Relaxed structures: F-43m AlAs(110) on P63/mmc WSe2(0001)

5 cells of AlAs(110) on 12 of WSe2(0001), with [1-1-1] along [11-20]; the film is strained by +0.8% and −1.2% in the plane and +0.2% along its normal. The learned potential PET-MAD placed the film on the substrate, for up to three pairs of terminations. DFT then relaxed up to 6 Å on each side of the interface, with the rest of the substrate held and the rest of the film rigid, and the same atoms of each slab alone.

The strained slab of F-43m AlAs(110) alone (45 Al and 45 As atoms), relaxed in r2SCAN+rVV10:
90
Lattice="-9.8979 0 0 3.2993 -11.4292 0 0 0 30.24" pbc="T T F"
As -5.734 -9.548 6.872
As -2.435 -7.262 6.871
As 0.864 -4.976 6.871
As -5.734 -2.691 6.871
As -2.435 -0.404 6.872
Al 1.85 -9.741 7.55
Al -4.749 -7.455 7.55
Al -1.45 -5.17 7.549
Al -8.048 -2.884 7.549
Al -4.749 -0.598 7.549
Al -5.005 -10.527 9.007
Al -1.707 -8.241 9.007
Al 1.593 -5.955 9.007
Al -5.006 -3.669 9.007
Al -1.706 -1.383 9.008
As -2.539 -10.541 9.113
As 0.76 -8.256 9.114
As -5.839 -5.969 9.113
As -2.539 -3.684 9.113
As -9.138 -1.398 9.113
As -5.815 -9.424 11.082
Al 1.614 -9.405 11.124
Al -4.985 -7.118 11.124
As -2.516 -7.139 11.082
As 0.783 -4.853 11.081
Al -1.686 -4.833 11.124
As -5.815 -2.567 11.082
Al -8.285 -2.547 11.124
Al -4.986 -0.261 11.124
As -2.516 -0.281 11.082
Al -4.994 -10.538 13.11
As -2.532 -10.548 13.111
Al -1.695 -8.253 13.11
As 0.767 -8.262 13.111
As -5.831 -5.976 13.111
Al 1.605 -5.967 13.11
Al -4.994 -3.681 13.11
As -2.532 -3.69 13.111
As -9.131 -1.405 13.111
Al -1.695 -1.395 13.11
As -5.832 -9.405 15.119
Al 1.605 -9.396 15.118
Al -4.994 -7.11 15.118
As -2.532 -7.119 15.119
Al -1.695 -4.824 15.118
As 0.767 -4.833 15.119
Al -8.293 -2.538 15.118
As -5.832 -2.547 15.119
Al -4.994 -0.252 15.118
As -2.532 -0.262 15.119
Al -4.994 -10.538 17.126
As -2.532 -10.548 17.127
Al -1.695 -8.253 17.126
As 0.767 -8.262 17.127
As -5.831 -5.976 17.127
Al 1.605 -5.967 17.126
Al -4.994 -3.681 17.126
As -2.532 -3.69 17.127
As -9.131 -1.405 17.127
Al -1.695 -1.395 17.126
Al 1.616 -9.41 19.11
Al -4.982 -7.124 19.11
Al -1.683 -4.838 19.11
Al -8.282 -2.552 19.11
Al -4.983 -0.266 19.11
As -5.814 -9.427 19.153
As -2.514 -7.141 19.153
As 0.785 -4.856 19.153
As -5.814 -2.57 19.153
As -2.514 -0.284 19.153
As -2.538 -10.543 21.115
As 0.761 -8.257 21.115
As -5.837 -5.971 21.115
As -2.538 -3.685 21.115
As -9.137 -1.399 21.115
Al -5.005 -10.531 21.232
Al -1.705 -8.245 21.232
Al 1.594 -5.959 21.232
Al -5.005 -3.673 21.232
Al -1.705 -1.387 21.232
Al 1.857 -9.747 22.674
Al -4.742 -7.461 22.674
Al -1.443 -5.175 22.674
Al -8.041 -2.89 22.674
Al -4.742 -0.604 22.674
As -5.733 -9.545 23.359
As -2.433 -7.259 23.359
As 0.866 -4.973 23.359
As -5.733 -2.688 23.359
As -2.434 -0.402 23.359
